Relaxed structures from a DFT study of the reaction (CH3)3CN* → CH3C(CH2)(CH3)N* + H* on Si-terminated tetragonal MoSi2(112) precovered with 7.3 N per nm²

They can include metastable forms and reference structures, such as a clean host or a free molecule. Learned potentials proposed many of the starting structures, and made any amorphous part.

A slab (Mo24N9Si60), relaxed in rev-vdW-DF2 with the first 48 atoms held:
93
Lattice="12.8556 0 0 -3.222 9.6417 0 0 0 27.5" pbc="T T F"
Si 3.178 3.18 6
Si 9.606 3.18 6
Si -0.039 6.394 6
Si 6.389 6.394 6
Si 3.172 9.608 6
Si 9.6 9.608 6
Si 5.609 2.397 6.673
Si 12.036 2.397 6.673
Si 2.392 5.611 6.673
Si 8.82 5.611 6.673
Si -0.825 8.825 6.673
Si 5.603 8.825 6.673
Mo 1.581 1.583 7.321
Mo 8.009 1.583 7.321
Mo 4.793 4.797 7.321
Mo 11.22 4.797 7.321
Mo 1.576 8.011 7.321
Mo 8.004 8.011 7.321
Si 3.982 0.769 7.968
Si 10.41 0.769 7.968
Si 0.765 3.983 7.968
Si 7.193 3.983 7.968
Si 3.977 7.197 7.968
Si 10.404 7.197 7.968
Si 3.196 3.199 8.641
Si 9.624 3.199 8.641
Si -0.02 6.413 8.641
Si 6.407 6.413 8.641
Si 3.191 9.627 8.641
Si 9.619 9.627 8.641
Mo 5.597 2.385 9.289
Mo 12.024 2.385 9.289
Mo 2.38 5.599 9.289
Mo 8.808 5.599 9.289
Mo -0.836 8.813 9.289
Mo 5.591 8.813 9.289
Si 1.57 1.571 9.937
Si 7.997 1.571 9.937
Si 4.781 4.785 9.937
Si 11.209 4.785 9.937
Si 1.564 7.999 9.937
Si 7.992 7.999 9.937
Si 4 0.787 10.609
Si 10.428 0.787 10.609
Si 0.784 4.001 10.609
Si 7.212 4.001 10.609
Si 3.995 7.215 10.609
Si 10.423 7.215 10.609
Mo 3.172 3.197 11.171
Mo 9.582 3.224 11.339
Mo -0.014 6.389 11.333
Mo 6.415 6.405 11.263
Mo 9.634 9.627 11.286
Mo 3.202 9.608 11.366
Si 5.554 2.376 11.928
Si 12.009 2.382 11.945
Si 2.36 5.566 11.916
Si 8.793 5.681 11.867
Si -0.8 8.799 11.894
Si 5.612 8.794 11.959
Si 1.671 1.621 12.329
Si 4.791 4.8 12.363
Si 8.08 8.111 12.542
Si 11.234 4.837 12.603
Si 8.052 1.629 12.734
Si 1.635 8.01 12.684
Mo 3.973 0.751 13.112
Mo 10.458 0.811 13.235
Mo 7.056 4.043 13.213
Mo 3.997 7.123 13.226
Mo -2.38 7.299 13.241
Mo 0.8 3.898 13.264
Si 9.439 3.632 13.934
Si 6.559 0.056 14.047
Si 0.012 6.07 13.978
Si -2.725 9.614 13.998
Si 5.973 6.03 14.134
Si 2.987 4.996 14.365
Si 5.324 2.718 14.509
Si -0.386 8.756 14.473
Si 2.357 2.454 14.553
Si 12.024 2.456 14.608
Si 6.087 8.697 14.643
N 8.467 4.821 14.691
N 12.096 0.743 14.784
N 10.318 2.502 14.8
Si 8.626 6.543 14.764
N 2.124 0.708 14.861
N 5.391 1.022 14.861
N 4.374 8.609 14.879
N 3.745 3.432 15.011
N -0.741 7.194 15.025
N 6.971 7.155 15.061
